Relaxed structures: PbSnO3/Ba0.5Pb0.5Hf0.75Ti0.25O3 on Ba0.5Pb0.5Hf0.75Ti0.25O3(001)

Each layer is strained to the substrate's lattice, and an alloy is one ordered cell. In a superlattice, the layers' middles were held while the interfaces relaxed.

Bulk PbSnO3, strained in its (001) plane, started from a⁻a⁻c⁻ tilts (PbSnO3), relaxed in r2SCAN:
{"group": "Imma", "cell": {"a": 5.797, "b": 8.062, "c": 5.797}, "sites": [["O", "4e", 0, 0.25, 0.0672], ["O", "8g", 0.25, 0.0414, 0.75], ["Pb", "4e", 0, 0.25, 0.5154], ["Sn", "4a", 0, 0, 0]]}

A superlattice of the two layers (5 Ba, 8 Hf, 72 O, 19 Pb, 13 Sn and 3 Ti atoms), relaxed in r2SCAN:
120
Lattice="5.797 0 0 0 5.797 0 -0.0669 -0.0376 48.9003" pbc="T T T"
Sn 2.88 2.882 0.036
Hf 5.771 5.771 0.028
O 4.342 1.462 0.206
O 4.374 4.299 0.244
O 0.127 5.793 2.087
Ba 2.856 5.793 2.098
O 2.921 2.875 2.163
Pb 5.407 2.905 2.178
Hf 5.767 0.023 4.123
O 4.354 1.479 4.096
Ti 2.743 2.904 4.139
O 4.372 4.282 4.058
O 1.54 1.458 4.224
O 1.54 4.314 4.171
O 3.06 2.945 6.124
Pb 5.505 3.028 6.115
Ba 2.852 0.016 6.162
O 5.727 5.629 6.18
O 4.132 1.248 8.231
O 1.244 1.621 8.171
Hf 2.874 2.885 8.252
O 4.504 4.149 8.334
O 1.617 4.521 8.274
Hf 5.773 5.783 8.252
O 0.023 0.128 10.327
Pb 0.173 2.777 10.376
O 2.726 2.818 10.38
Ba 2.899 5.761 10.361
O 4.254 4.305 12.312
O 1.47 1.451 12.445
O 4.29 1.488 12.395
Ti 2.862 2.878 12.379
O 1.434 4.268 12.363
Hf 5.761 5.776 12.379
Ba 2.825 -0.005 14.397
O 2.998 2.938 14.377
Pb 5.551 2.979 14.381
O 5.701 5.628 14.43
O 1.22 1.602 16.423
O 4.114 1.253 16.491
Hf 2.845 2.872 16.494
O 1.573 4.5 16.504
Hf 5.743 5.76 16.507
O 4.438 4.171 16.585
O 0.025 0.15 18.593
Pb 0.188 2.676 18.637
O 2.647 2.824 18.635
Ba 2.865 5.721 18.602
O 4.198 1.471 20.53
O 4.214 4.303 20.511
Ti 2.961 2.808 20.604
Hf 5.739 5.697 20.65
O 1.328 1.555 20.714
O 1.436 4.365 20.71
Pb 0.214 2.671 22.592
O 2.931 2.991 22.596
Pb 2.846 5.446 22.627
O 5.495 0.086 22.67
O 1.349 1.475 24.416
O 1.423 4.356 24.425
Sn 2.854 2.826 24.667
Sn 5.747 5.743 24.681
O 4.196 4.41 24.862
O 4.345 1.483 24.958
O 0.266 0.124 26.706
Pb 5.69 2.644 26.684
O 2.523 3.024 26.701
Pb 2.888 5.546 26.674
O 4.387 1.522 28.443
O 4.193 4.419 28.44
Sn 2.85 2.843 28.731
Sn 5.725 5.74 28.737
O 1.402 1.413 29.021
O 1.373 4.311 29.026
Pb 0.023 2.716 30.734
Pb 2.748 5.612 30.736
O 5.361 0.075 30.754
O 3.206 2.976 30.752
O 1.382 1.412 32.439
O 1.383 4.311 32.439
Sn 2.832 2.861 32.774
Sn 5.73 5.759 32.774
O 4.28 1.411 33.108
O 4.282 4.309 33.108
O 2.442 2.861 34.789
Pb 5.64 2.86 34.789
O 0.323 5.759 34.789
Pb 2.922 5.759 34.789
O 4.28 1.411 36.471
O 4.282 4.309 36.471
Sn 2.832 2.861 36.805
Sn 5.73 5.759 36.805
O 1.382 1.412 37.14
O 1.383 4.311 37.14
Pb 0.024 2.861 38.821
O 3.221 2.861 38.821
Pb 2.741 5.76 38.821
O 5.341 5.76 38.821
O 1.395 1.407 40.512
O 1.367 4.309 40.515
Sn 2.834 2.856 40.829
Sn 5.72 5.758 40.828
O 4.338 1.487 41.149
O 4.221 4.382 41.148
O 0.282 0.106 42.846
O 2.475 3.012 42.849
Pb 5.647 2.704 42.862
Pb 2.891 5.583 42.858
O 4.359 1.517 44.614
O 4.204 4.398 44.589
Sn 2.812 2.84 44.872
Sn 5.73 5.742 44.859
O 1.374 1.43 45.168
O 1.398 4.344 45.166
O 5.448 0.076 46.872
Pb 5.72 2.634 46.921
O 3.165 3.01 46.887
Pb 2.744 5.549 46.875
O 1.364 1.446 48.765
O 1.48 4.388 48.768
